Relaxed crystal structures

CsCrCl3 (Pm-3m), relaxed in PBE:
{"group": "Pm-3m", "cell": {"a": 5.078}, "sites": [["Cs", "1a", 0, 0, 0], ["Cr", "1b", 0.5, 0.5, 0.5], ["Cl", "3c", 0, 0.5, 0.5]]}

Cs2NaMnCl6 (P42/mnm), relaxed in PBE:
{"group": "P4_2/mnm", "cell": {"a": 7.515, "c": 10.412}, "sites": [["Cs", "4d", 0, 0.5, 0.25], ["Mn", "2a", 0, 0, 0], ["Na", "2b", 0, 0, 0.5], ["Cl", "4e", 0, 0, 0.2222], ["Cl", "4f", 0.2474, 0.2474, 0], ["Cl", "4g", 0.2183, 0.7817, 0]]}

Cs2CdCrCl6 (P42/mnm), relaxed in PBE:
{"group": "P4_2/mnm", "cell": {"a": 7.485, "c": 10.454}, "sites": [["Cs", "4d", 0, 0.5, 0.25], ["Cr", "2a", 0, 0, 0], ["Cd", "2b", 0, 0, 0.5], ["Cl", "4e", 0, 0, 0.2299], ["Cl", "4f", 0.2661, 0.2661, 0], ["Cl", "4g", 0.2275, 0.7725, 0]]}

Cs2MnAuCl6 (I4/mmm), relaxed in PBE:
{"group": "I4/mmm", "cell": {"a": 7.817, "c": 10.413}, "sites": [["Cs", "4d", 0, 0.5, 0.25], ["Mn", "2a", 0, 0, 0], ["Au", "2b", 0, 0, 0.5], ["Cl", "4e", 0, 0, 0.278], ["Cl", "8h", 0.2057, 0.2057, 0]]}

Cs2AgCrCl6 (R-3m), relaxed in PBE:
{"group": "R-3m", "cell": {"a": 7.398, "c": 36.967}, "sites": [["Cs", "6c", 0, 0, 0.125], ["Cs", "6c", 0, 0, 0.2913], ["Ag", "6c", 0, 0, 0.4092], ["Cr", "3a", 0, 0, 0], ["Cr", "3b", 0, 0, 0.5], ["Cl", "18h", 0.1516, 0.8484, 0.4627], ["Cl", "18h", 0.1812, 0.8188, 0.6293]]}

Cs2AgMnCl6 (P42/mnm), relaxed in PBE:
{"group": "P4_2/mnm", "cell": {"a": 7.436, "c": 10.676}, "sites": [["Cs", "4d", 0, 0.5, 0.25], ["Mn", "2a", 0, 0, 0], ["Ag", "2b", 0, 0, 0.5], ["Cl", "4e", 0, 0, 0.2154], ["Cl", "4f", 0.2662, 0.2662, 0], ["Cl", "4g", 0.2185, 0.7815, 0]]}
